Relaxed structures from a DFT study of interstitial O in amorphous InGaZnO4

They can include metastable forms and reference structures, such as a clean host or a free molecule. Learned potentials proposed many of the starting structures, and made any amorphous part.

A periodic cell (Ga24In24O97Zn24, charge -2), relaxed in HSE06:
169
Lattice="12.9318 0 0 0 12.9318 0 0 0 12.9318" pbc="T T T"
O 11.093 1.624 0.099
In 7.784 3.449 0.134
In 6.612 7.181 0.228
Zn 2.493 9.724 0.214
O 0.226 6.192 0.288
Zn 11.21 6.017 0.394
O 7.954 1.342 0.456
O 1.666 11.683 0.505
O 2.443 1.441 0.613
Ga 3.326 5.449 0.723
O 7.833 5.521 0.664
O 0.697 9.111 0.669
O 5.092 1.075 0.909
Ga 1.495 3.02 0.871
Ga 0.035 10.855 1.035
In 5.466 10.118 1.082
O 4.964 5.954 1.274
O 3.779 8.914 1.361
In 11.043 3.239 1.504
Ga 0.547 7.513 1.534
Ga 8.604 11.518 1.577
Zn 10.44 8.577 1.721
O 6.839 8.651 1.842
O 6.77 11.764 1.827
Zn 2.653 12.829 1.811
O 2.302 4.359 1.909
O 0.05 2.621 1.951
O 8.955 3.325 1.978
O 10.873 5.308 2.232
O 2.002 6.797 2.395
O 9.543 10.144 2.363
O 4.047 11.512 2.382
In 8.763 5.436 2.515
O 9.564 12.81 2.503
In 8.453 1.509 2.824
O 12.207 8.063 2.784
O 12.535 11.045 2.776
In 5.312 0.186 2.915
Ga 3.356 7.977 2.883
Zn 5.347 5.494 3.062
O 9.396 7.419 3.061
O 6.497 1.832 3.251
O 3.033 0.875 3.43
Ga 1.592 5.139 3.463
In 8.013 8.947 3.521
Zn 10.79 11.595 3.49
O 2.362 9.302 3.706
Ga 12.929 2.37 3.803
O 11.121 2.74 3.826
O 7.144 5.083 3.787
Zn 0.401 9.558 3.794
O 4.635 7.13 3.889
Zn 3.238 2.716 3.991
In 11.189 6.569 3.966
Ga 3.615 10.644 3.97
O 1.456 3.353 4.243
O 4.594 4 4.181
O 5.2 9.791 4.321
O 12.877 5.479 4.378
O 0.245 0.764 4.656
In 6.452 3.212 4.794
O 9.489 5.186 4.941
O 8.22 10.409 4.917
Ga 1.995 0.334 5.003
O 8.554 2.251 5.013
O 2.402 5.754 4.994
O 5.445 12.555 4.959
Ga 10.04 3.364 5.148
O 7.237 7.636 5.212
O 2.684 11.592 5.214
Ga 5.397 8.223 5.274
O 10.662 11.961 5.36
Ga 7.671 5.828 5.546
Zn 6.473 11.014 5.549
Zn 4.166 5.595 5.697
O 0.2 9.607 5.686
O 3.07 1.554 5.931
Ga 0.917 5.413 6.012
O 11.236 7.222 5.959
O 6.257 4.816 6.269
Zn 12.089 12.863 6.25
Ga 9.365 11.092 6.391
Zn 8.032 1.182 6.624
O 6.255 2.117 6.627
O 4.535 7.314 6.609
Zn 1.547 10.718 6.569
In 4.802 0.569 6.656
Ga 12.641 8.198 6.686
O 7.791 12.165 6.845
O 10.543 3.601 6.874
O 0.645 3.836 6.923
O 5.996 9.513 6.857
O 0.965 12.58 6.992
In 10.383 5.716 7.118
O 0.814 6.771 7.227
O 9.482 9.408 7.229
O 3.53 4.544 7.318
O 8.408 6.264 7.298
In 7.737 8.415 7.316
In 2.369 2.795 7.403
In 5.387 3.699 7.908
In 4.26 8.817 8.007
O 2.485 9.878 7.984
O 11.765 1.095 8.081
O 10.3 11.671 8.063
In 12.116 3.258 8.307
O 4.179 1.954 8.368
O 12.394 8.726 8.421
O 5.194 12.433 8.377
O 8.514 1.124 8.622
O 11.573 5.325 8.719
Zn 10.759 9.846 8.718
Zn 2.955 5.729 8.814
Ga 10.237 0.358 8.899
In 7.191 12.198 8.897
In 0.693 0.147 8.976
O 1.288 2.27 9.112
Zn 12.863 6.679 9.067
O 7.173 7.763 9.199
Zn 7.745 5.923 9.28
O 3.155 7.505 9.327
O 6.717 4.142 9.455
In 1.276 9.422 9.597
Ga 4.471 0.701 9.751
O 5.079 9.469 9.796
O 0.173 11.206 9.767
O 3.998 4.357 9.88
Zn 7.542 2.254 9.984
O 1.325 5.32 10.14
O 7.641 10.638 10.083
O 3.029 12.394 10.141
O 11.332 2.99 10.234
O 9.343 5.815 10.399
O 6.316 0.717 10.502
Ga 6.76 9.019 10.555
O 10.419 9.305 10.561
O 10.324 0.016 10.688
In 2.258 3.437 10.701
O 0.287 7.841 10.774
Zn 4.14 10.852 10.769
Ga 10.096 4.223 10.916
Ga 5.476 4.59 10.921
O 0.228 0.609 11.11
Zn 11.891 11.896 11.127
O 3.612 1.713 11.167
O 8.696 3.053 11.247
Zn 9.561 7.55 11.213
In 4.077 7.822 11.153
O 2.677 9.569 11.248
O 5.7 6.32 11.339
Zn 9.053 10.368 11.44
Ga 1.129 6.428 11.623
Ga 12.174 2.134 11.65
Zn 11.924 8.966 11.845
In 2.129 0.182 11.879
O 8.035 8.486 11.865
O 0.696 3.185 12.132
O 5.874 3.33 12.202
O 5.566 8.79 12.24
Zn 9.541 0.68 12.37
O 2.777 6.684 12.385
O 5.043 11.485 12.387
O 3.259 3.872 12.628
O 10.757 4.355 12.612
O 11.726 10.797 12.663
O 8.581 11.762 12.684
In 6.506 12.916 12.652
Ga 4.33 2.34 12.799
O 10.719 7.803 12.929
